Relaxed structures: Fm-3m RbH(110) on Cc Cu2SiS3(010)

3 cells of RbH(110) on 2 of Cu2SiS3(010), with [1-1-2] along [101]; the film is strained by +0.7% and −1.5% in the plane and +0.2% along its normal. The learned potential PET-MAD placed the film on the substrate, for up to three pairs of terminations. DFT then relaxed up to 6 Å on each side of the interface, with the rest of the substrate held and the rest of the film rigid, and the same atoms of each slab alone.

The interface (32 Cu, 27 H, 27 Rb, 48 S and 16 Si atoms), relaxed in r2SCAN+rVV10:
150
Lattice="4.2906 5.9656 0 -8.2422 5.9656 0 0 0 53.76" pbc="T T F"
S 0.128 2.326 6.954
S -1.847 8.292 6.954
S -4.173 5.192 7.086
S 2.093 5.192 7.086
Cu -0.395 0.334 7.833
Si -4.512 3.282 7.801
Si 1.754 3.282 7.801
Cu -2.371 6.299 7.833
Cu -0.787 2.967 8.936
Cu -2.763 8.933 8.936
S -3.074 2.322 8.971
S -5.05 8.287 8.971
Cu -5.047 5.957 9.062
Cu 1.22 5.957 9.062
S -7.241 5.27 9.238
S -0.974 5.27 9.238
Cu -4.102 2.993 10.877
Si -8.145 6.096 10.927
Si -1.879 6.096 10.927
Cu -6.078 8.959 10.877
S 0.008 2.228 10.964
S -3.974 5.309 11.034
S 2.293 5.309 11.034
S -1.968 8.194 10.964
S -7.11 5.3 12.722
S -0.844 5.3 12.722
Si -5.024 6.106 12.821
Si 1.243 6.106 12.821
S -5.111 8.199 12.816
S 1.155 8.199 12.816
Cu -0.987 2.99 12.852
Cu -2.963 8.956 12.852
S -4.135 5.275 14.526
S 2.131 5.275 14.526
Cu -0.013 0.014 14.593
Cu -1.989 5.98 14.593
Cu -4.134 2.997 14.707
Cu 2.132 2.997 14.707
S -0.014 2.292 14.774
S -1.99 8.258 14.774
Cu -5.108 5.973 16.448
Cu 1.159 5.973 16.448
Si -0.903 3.124 16.48
S -0.99 5.216 16.485
Si -2.878 9.089 16.48
S -2.966 11.182 16.485
S -2.989 2.317 16.578
S -4.965 8.283 16.578
S 0.144 2.317 18.256
S -4.123 5.216 18.349
S 2.143 5.216 18.349
S -1.832 8.283 18.256
Cu 0.001 0.007 18.385
Si -4.036 3.124 18.354
Si 2.231 3.124 18.354
Cu -1.975 5.973 18.385
S -3.147 2.292 20.06
Cu -1.001 2.997 20.126
S -5.123 8.258 20.06
Cu -2.976 8.963 20.126
Cu -5.122 5.98 20.241
Cu 1.145 5.98 20.241
S -7.269 5.275 20.307
S -1.002 5.275 20.307
Si 0.085 0.141 22.013
S -0.002 2.234 22.018
Cu -4.12 2.99 21.982
Cu 2.146 2.99 21.982
Si -1.891 6.106 22.013
S -1.978 8.199 22.018
S -3.977 5.3 22.111
S 2.289 5.3 22.111
S -7.113 5.316 23.807
S -0.83 5.306 23.795
S 1.175 8.178 23.843
Si -5.019 6.118 23.875
Si 1.271 6.079 23.893
S -5.102 8.211 23.886
Cu -2.96 8.977 23.928
Cu -0.973 2.99 24.009
S 2.156 5.231 25.591
S -4.055 5.338 25.574
Cu -1.873 6.153 25.715
Cu -8.2 5.94 25.788
S -1.842 8.405 25.798
S 0.075 2.261 25.893
Cu -3.872 3.052 25.884
Cu -5.958 8.898 25.907
Si -1.552 3.244 26.771
Cu 0.635 6.193 26.925
Cu -5.455 6.351 27.008
Si -2.868 9.065 27.549
S -1.178 5.11 27.656
S -2.958 11.193 27.745
S -3.039 2.201 27.827
S -4.857 8.344 27.82
H -2.065 8.542 28.704
Rb 0.746 2.278 29.69
Rb -4.534 4.645 29.832
Rb 0.209 6.405 30.405
H -1.541 1.368 30.657
H -2.282 5.54 30.843
H -6.012 6.433 31.883
H 1.025 4.232 32.09
H -0.497 8.589 32.126
Rb 3.768 5.358 32.15
Rb -3.274 7.573 32.161
Rb -1.887 3.415 32.441
Rb 1.594 2.386 34.219
Rb -5.336 4.489 34.227
Rb 0.244 6.408 34.224
H -1.201 1.346 34.344
H -3.856 9.421 34.285
H -2.558 5.502 34.372
Rb -1.88 3.433 36.384
H 0.924 4.427 36.384
Rb 3.728 5.422 36.384
H -6.001 6.416 36.384
Rb -3.197 7.41 36.384
H -0.393 8.405 36.384
H -1.221 1.445 38.496
Rb 1.583 2.439 38.496
Rb -5.342 4.427 38.496
H -2.538 5.422 38.496
Rb 0.265 6.416 38.496
H -3.856 9.399 38.496
Rb -1.88 3.433 40.608
H 0.924 4.427 40.608
Rb 3.728 5.422 40.608
H -6.001 6.416 40.608
Rb -3.197 7.41 40.608
H -0.393 8.405 40.608
H -1.23 1.44 42.658
Rb 1.566 2.439 42.728
Rb -5.359 4.428 42.728
H -2.547 5.417 42.658
Rb 0.249 6.416 42.728
H -3.864 9.394 42.658
Rb -1.873 3.441 44.813
Rb 3.735 5.43 44.813
Rb -3.19 7.418 44.813
H 0.92 4.426 44.927
H -6.005 6.415 44.927
H -0.397 8.403 44.927
H -1.224 1.455 46.742
H -2.541 5.432 46.742
H -3.858 9.409 46.742
Rb 1.584 2.439 46.915
Rb -5.341 4.428 46.915
Rb 0.266 6.417 46.915

The strained slab of Fm-3m RbH(110) alone (27 H and 27 Rb atoms), relaxed in r2SCAN+rVV10:
54
Lattice="4.2906 5.9656 0 -8.2422 5.9656 0 0 0 30.24" pbc="T T F"
Rb 1.599 2.409 6.724
Rb -5.315 4.377 6.719
Rb 0.293 6.373 6.731
H -1.202 1.424 6.888
H -2.51 5.385 6.884
H -3.837 9.368 6.882
H 0.947 4.385 8.699
H -5.979 6.368 8.677
H -0.366 8.358 8.693
Rb -1.847 3.398 8.818
Rb 3.755 5.39 8.807
Rb -3.172 7.377 8.804
Rb 1.609 2.393 10.889
Rb -5.318 4.386 10.872
Rb 0.295 6.38 10.891
H -1.192 1.404 10.965
H -2.514 5.384 10.959
H -3.829 9.356 10.961
Rb -1.848 3.392 12.99
H 0.956 4.386 12.99
Rb 3.76 5.38 12.99
H -5.969 6.375 12.99
Rb -3.166 7.369 12.99
H -0.362 8.363 12.99
H -1.19 1.403 15.103
Rb 1.614 2.397 15.103
Rb -5.311 4.386 15.103
H -2.507 5.38 15.103
Rb 0.297 6.375 15.103
H -3.824 9.357 15.103
Rb -1.848 3.392 17.215
H 0.956 4.386 17.215
Rb 3.76 5.38 17.215
H -5.969 6.375 17.215
Rb -3.166 7.369 17.215
H -0.362 8.363 17.215
H -1.198 1.399 19.264
Rb 1.598 2.398 19.335
Rb -5.327 4.386 19.335
H -2.516 5.376 19.264
Rb 0.28 6.375 19.335
H -3.833 9.353 19.264
Rb -1.841 3.4 21.42
Rb 3.767 5.388 21.42
Rb -3.158 7.377 21.42
H 0.952 4.384 21.534
H -5.973 6.373 21.534
H -0.365 8.362 21.534
H -1.192 1.413 23.348
H -2.51 5.39 23.348
H -3.827 9.367 23.348
Rb 1.615 2.398 23.521
Rb -5.31 4.386 23.521
Rb 0.298 6.375 23.521
